Relaxed structures: P4/nmm BiOF(001) on F-43m GaP(110)

3 cells of BiOF(001) on 2 of GaP(110), with [100] along [1-10]; the film is strained by +3.0% and −2.8% in the plane and +0.2% along its normal. The learned potential PET-MAD placed the film on the substrate, for up to three pairs of terminations. DFT then relaxed up to 6 Å on each side of the interface, with the rest of the substrate held and the rest of the film rigid, and the same atoms of each slab alone.

The interface (18 Bi, 18 F, 20 Ga, 18 O and 20 P atoms), relaxed in r2SCAN+rVV10:
94
Lattice="3.8427 0 0 0 10.8689 0 0 0 50.4" pbc="T T F"
P 3.837 1.202 7.019
P 3.837 6.637 7.019
Ga 1.916 2.338 7.619
Ga 1.916 7.773 7.619
Ga 3.842 0.001 9.068
Ga 3.842 5.435 9.068
P 1.919 4.078 9.154
P 1.919 9.512 9.154
P 3.842 1.336 11.046
P 3.842 6.77 11.046
Ga 1.922 2.704 11.083
Ga 1.922 8.138 11.083
Ga 0 0 12.982
P 1.921 4.076 12.982
Ga 0 5.434 12.982
P 1.921 9.51 12.982
P 0 1.359 14.903
Ga 1.921 2.717 14.903
P 0 6.793 14.903
Ga 1.921 8.152 14.903
Ga 0 0 16.825
P 1.921 4.076 16.825
Ga 0 5.434 16.825
P 1.921 9.51 16.825
P 0 1.359 18.746
Ga 1.921 2.717 18.746
P 0 6.793 18.746
Ga 1.921 8.152 18.746
Ga 0.002 0.012 20.674
P 1.924 4.066 20.673
Ga 0.002 5.421 20.662
P 1.923 9.515 20.667
P 0.004 1.396 22.605
Ga 1.925 2.754 22.636
P 0.003 6.785 22.583
Ga 1.924 8.122 22.565
Ga 0.006 10.642 24.269
Ga 0.005 5.287 24.38
P 1.928 9.391 24.518
P 1.928 3.992 24.629
F 3.839 0.415 26.151
F 0.007 6.276 26.171
F 0.013 3.236 27.014
Bi 1.887 1.423 27.438
Bi 1.891 8.439 27.449
Bi 1.889 4.83 27.561
O 3.817 8.506 28.586
O 1.919 10.336 28.554
O 3.833 1.3 28.768
O 3.836 4.94 28.902
O 1.899 6.727 28.912
O 1.909 3.102 28.956
Bi 3.705 10.345 30.002
Bi 3.803 3.087 30.125
Bi 3.775 6.737 30.124
F 2.042 1.047 30.91
F 2.009 8.712 30.875
F 2.046 4.978 31.042
F 0.024 3.103 32.83
F 0.024 6.726 32.83
F 0.024 10.349 32.83
Bi 1.941 1.289 33.684
Bi 1.941 4.912 33.684
Bi 1.941 8.535 33.684
O 0.021 1.29 34.954
O 1.942 3.101 35.013
O 0.021 4.913 34.954
O 1.942 6.724 35.013
O 0.021 8.536 34.954
O 1.942 10.347 35.013
Bi 0.021 3.101 36.283
Bi 0.021 6.724 36.283
Bi 0.021 10.347 36.283
F 1.942 1.289 37.138
F 1.942 4.912 37.138
F 1.942 8.535 37.138
F 0.151 3.104 39.016
F 0.151 6.727 39.016
F 0.151 10.35 39.016
Bi 1.747 1.288 39.908
Bi 1.747 4.911 39.908
Bi 1.747 8.534 39.908
O 3.765 1.29 41.162
O 1.841 3.102 41.243
O 3.765 4.913 41.162
O 1.841 6.725 41.243
O 3.765 8.536 41.162
O 1.841 10.348 41.243
Bi 3.614 3.096 42.51
Bi 3.614 6.719 42.51
Bi 3.614 10.342 42.51
F 2.169 1.299 43.358
F 2.169 4.922 43.358
F 2.169 8.545 43.358

The strained slab of P4/nmm BiOF(001) alone (18 Bi, 18 F and 18 O atoms), relaxed in r2SCAN+rVV10:
54
Lattice="3.8427 0 0 0 10.8689 0 0 0 30.24" pbc="T T F"
F 0.248 3.127 6.782
F 0.248 6.748 6.783
F 0.246 10.372 6.782
Bi 1.714 1.313 7.608
Bi 1.714 4.936 7.608
Bi 1.715 8.558 7.608
O 3.781 1.313 8.872
O 1.862 3.124 8.948
O 3.781 4.936 8.874
O 1.862 6.748 8.948
O 3.781 8.559 8.872
O 1.862 10.37 8.947
Bi 3.691 3.124 10.207
Bi 3.691 6.748 10.206
Bi 3.691 10.37 10.206
F 2.068 1.311 11.078
F 2.069 4.937 11.078
F 2.068 8.56 11.077
F 0.021 3.124 12.967
F 0.021 6.748 12.967
F 0.021 10.37 12.967
Bi 1.938 1.311 13.821
Bi 1.938 4.934 13.821
Bi 1.938 8.556 13.821
O 0.018 1.311 15.091
O 1.939 3.123 15.15
O 0.018 4.934 15.091
O 1.939 6.746 15.15
O 0.018 8.557 15.091
O 1.939 10.369 15.15
Bi 0.018 3.123 16.419
Bi 0.018 6.745 16.419
Bi 0.018 10.369 16.419
F 1.938 1.311 17.274
F 1.938 4.934 17.274
F 1.938 8.556 17.274
F 0.148 3.126 19.153
F 0.148 6.749 19.153
F 0.148 10.372 19.153
Bi 1.744 1.31 20.044
Bi 1.744 4.933 20.044
Bi 1.744 8.555 20.044
O 3.762 1.312 21.298
O 3.762 4.935 21.298
O 3.762 8.558 21.298
O 1.838 3.124 21.379
O 1.838 6.747 21.379
O 1.838 10.37 21.379
Bi 3.611 3.117 22.647
Bi 3.611 6.74 22.647
Bi 3.611 10.363 22.647
F 2.166 1.32 23.494
F 2.166 4.943 23.494
F 2.166 8.566 23.494
